Relaxed surfaces of Ca3IrO6 (R-3)

Miller indices refer to the conventional cell with roughly a = 9.4 Å, c = 10.9 Å. A slab's termination, or an adsorbate's site, needn't be the most stable one. Unless it was free, the lattice is the bulk crystal's, which may come from another functional.

A (01-12) slab with H2O added as an adsorbate (12 Ca, 2 H, 4 Ir and 25 O atoms), relaxed in r2SCAN with the first 13 atoms held:
43
Lattice="6.5156 0 0 0 9.3631 0 0 0 22.8593" pbc="T T F"
O 6.349 8.52 6.234
O 3.444 3.745 6.357
Ca 5.753 3.741 6.646
Ca 4.788 7.037 6.829
O 5.549 1.656 6.869
O 2.651 6.328 6.989
Ca 3.275 1.581 7.17
Ir 6.062 0.094 7.804
O 4.153 8.904 7.786
O 1.046 4.128 7.854
Ir 2.897 4.703 7.927
O 1.383 0.638 7.98
O 4.823 5.193 8.082
Ca 2.245 7.948 8.704
O 6.428 7.773 8.819
O 3.221 3.044 8.926
O 5.731 0.98 9.53
Ca 0.029 5.55 9.549
O 2.41 5.696 9.536
Ca 1.073 2.356 9.561
Ca 4.415 2.387 10.748
O 6.3 3.71 10.846
O 3.034 8.341 10.857
Ca 5.451 8.492 10.864
O 2.239 1.651 11.368
O 5.461 6.27 11.5
Ca 3.144 6.092 11.668
O 4.022 4.046 12.321
O 0.729 8.81 12.334
Ir 2.566 0.082 12.382
O 4.422 0.576 12.46
Ir 5.862 4.626 12.563
O 1.228 5.24 12.671
Ca 2.104 3.176 13.136
O 6.365 3.045 13.474
O 2.9 7.716 13.498
Ca 6.193 0.888 13.879
O 2.096 1.026 13.945
Ca 0.6 7.083 13.873
O 5.467 5.537 14.105
H 3.685 7.849 14.05
O 5.886 8.484 15.149
H 5.438 8.194 15.942

A (01-12) slab with NH3 added as an adsorbate (12 Ca, 3 H, 4 Ir, 1 N and 24 O atoms), relaxed in r2SCAN with the first 13 atoms held:
44
Lattice="6.5156 0 0 0 9.3631 0 0 0 22.8593" pbc="T T F"
O 6.349 8.52 6.234
O 3.444 3.745 6.357
Ca 5.753 3.741 6.646
Ca 4.788 7.037 6.829
O 5.549 1.656 6.869
O 2.651 6.328 6.989
Ca 3.275 1.581 7.17
Ir 6.062 0.094 7.804
O 4.153 8.904 7.786
O 1.046 4.128 7.854
Ir 2.897 4.703 7.927
O 1.383 0.638 7.98
O 4.823 5.193 8.082
Ca 2.245 7.95 8.704
O 6.43 7.776 8.819
O 3.222 3.045 8.929
O 5.731 0.982 9.532
Ca 0.029 5.546 9.544
O 2.407 5.698 9.533
Ca 1.074 2.357 9.562
Ca 4.418 2.394 10.755
O 6.313 3.708 10.867
O 3.027 8.353 10.86
Ca 5.456 8.493 10.87
O 2.242 1.657 11.374
O 5.441 6.265 11.449
Ca 3.137 6.101 11.66
O 4.019 4.058 12.323
Ir 2.56 0.09 12.389
O 0.728 8.814 12.354
O 4.426 0.563 12.482
Ir 5.854 4.663 12.562
O 1.218 5.272 12.673
Ca 2.092 3.2 13.129
O 6.356 3.106 13.518
O 2.898 7.714 13.494
Ca 6.193 0.928 13.89
O 2.1 1.048 13.946
Ca 0.652 7.095 13.948
O 5.427 5.643 14.059
H 3.657 7.827 14.076
N 6.238 8.606 15.524
H 5.468 8.196 16.047
H 0.351 8.943 16.251

A (01-12) slab with NH3 added as an adsorbate (12 Ca, 3 H, 4 Ir, 1 N and 24 O atoms), relaxed in r2SCAN with the first 13 atoms held:
44
Lattice="6.5156 0 0 0 9.3631 0 0 0 22.8593" pbc="T T F"
O 6.349 8.52 6.234
O 3.444 3.745 6.357
Ca 5.753 3.741 6.646
Ca 4.788 7.037 6.829
O 5.549 1.656 6.869
O 2.651 6.328 6.989
Ca 3.275 1.581 7.17
Ir 6.062 0.094 7.804
O 4.153 8.904 7.786
O 1.046 4.128 7.854
Ir 2.897 4.703 7.927
O 1.383 0.638 7.98
O 4.823 5.193 8.082
Ca 2.236 7.945 8.69
O 6.42 7.762 8.812
O 3.218 3.044 8.926
O 5.719 0.993 9.52
O 2.421 5.692 9.541
Ca 1.085 2.33 9.602
Ca 0.044 5.543 9.553
Ca 4.381 2.368 10.751
O 6.26 3.702 10.847
O 3.039 8.336 10.806
Ca 5.403 8.503 10.805
O 2.25 1.647 11.404
O 5.551 6.282 11.588
Ca 3.209 6.088 11.673
O 0.657 8.863 12.218
O 4.072 4.042 12.393
Ir 2.561 9.354 12.394
O 4.409 0.556 12.468
Ir 5.916 4.569 12.583
O 1.299 5.136 12.606
Ca 2.166 3.089 13.176
O 2.814 7.726 13.375
O 6.407 2.983 13.483
Ca 0.633 7.049 13.529
Ca 6.213 0.852 13.75
O 2.036 0.932 13.979
O 5.64 5.482 14.175
H 4.263 8.211 14.469
N 5.128 8.18 15.047
H 5.204 7.171 15.211
H 4.877 8.583 15.946

A (01-12) slab with NH3 added as an adsorbate (12 Ca, 3 H, 4 Ir, 1 N and 24 O atoms), relaxed in r2SCAN with the first 13 atoms held:
44
Lattice="6.5156 0 0 0 9.3631 0 0 0 22.8593" pbc="T T F"
O 6.349 8.52 6.234
O 3.444 3.745 6.357
Ca 5.753 3.741 6.646
Ca 4.788 7.037 6.829
O 5.549 1.656 6.869
O 2.651 6.328 6.989
Ca 3.275 1.581 7.17
Ir 6.062 0.094 7.804
O 4.153 8.904 7.786
O 1.046 4.128 7.854
Ir 2.897 4.703 7.927
O 1.383 0.638 7.98
O 4.823 5.193 8.082
Ca 2.235 7.945 8.689
O 6.42 7.762 8.812
O 3.218 3.044 8.926
O 5.719 0.993 9.519
O 2.421 5.692 9.541
Ca 1.085 2.33 9.602
Ca 0.045 5.543 9.553
Ca 4.38 2.366 10.751
O 6.258 3.703 10.844
O 3.038 8.335 10.805
Ca 5.402 8.503 10.804
O 2.249 1.646 11.404
O 5.552 6.282 11.59
Ca 3.208 6.086 11.672
O 0.656 8.861 12.216
O 4.072 4.04 12.392
Ir 2.56 9.353 12.393
O 4.407 0.556 12.466
Ir 5.916 4.566 12.582
O 1.299 5.133 12.604
Ca 2.167 3.087 13.176
O 2.81 7.722 13.372
O 6.407 2.979 13.477
Ca 0.63 7.047 13.526
Ca 6.211 0.848 13.749
O 2.034 0.929 13.978
O 5.644 5.475 14.176
H 4.268 8.195 14.459
N 5.129 8.175 15.04
H 5.209 7.168 15.214
H 4.869 8.585 15.933

A (01-12) slab (12 Ca, 4 Ir and 24 O atoms), relaxed in r2SCAN with the first 13 atoms held:
40
Lattice="6.5156 0 0 0 9.3631 0 0 0 22.8593" pbc="T T F"
O 6.349 8.52 6.234
O 3.444 3.745 6.357
Ca 5.753 3.741 6.646
Ca 4.788 7.037 6.829
O 5.549 1.656 6.869
O 2.651 6.328 6.989
Ca 3.275 1.581 7.17
Ir 6.062 0.094 7.804
O 4.153 8.904 7.786
O 1.046 4.128 7.854
Ir 2.897 4.703 7.927
O 1.383 0.638 7.98
O 4.823 5.193 8.082
Ca 2.24 7.95 8.697
O 6.422 7.766 8.815
O 3.214 3.042 8.926
O 5.72 0.99 9.524
Ca 0.051 5.54 9.54
O 2.425 5.696 9.538
Ca 1.088 2.323 9.613
Ca 4.368 2.364 10.744
O 6.254 3.695 10.838
O 3.033 8.351 10.819
Ca 5.407 8.507 10.82
O 2.241 1.642 11.43
O 5.548 6.281 11.541
Ca 3.218 6.098 11.66
O 0.636 8.851 12.279
O 4.075 4.047 12.382
Ir 2.562 9.345 12.43
O 4.411 0.561 12.499
Ir 5.911 4.595 12.557
O 1.305 5.148 12.572
Ca 2.183 3.104 13.185
O 2.813 7.722 13.369
O 6.426 3.036 13.496
Ca 0.678 7.012 13.538
Ca 6.22 0.948 13.704
O 2.015 0.941 13.999
O 5.627 5.536 14.125
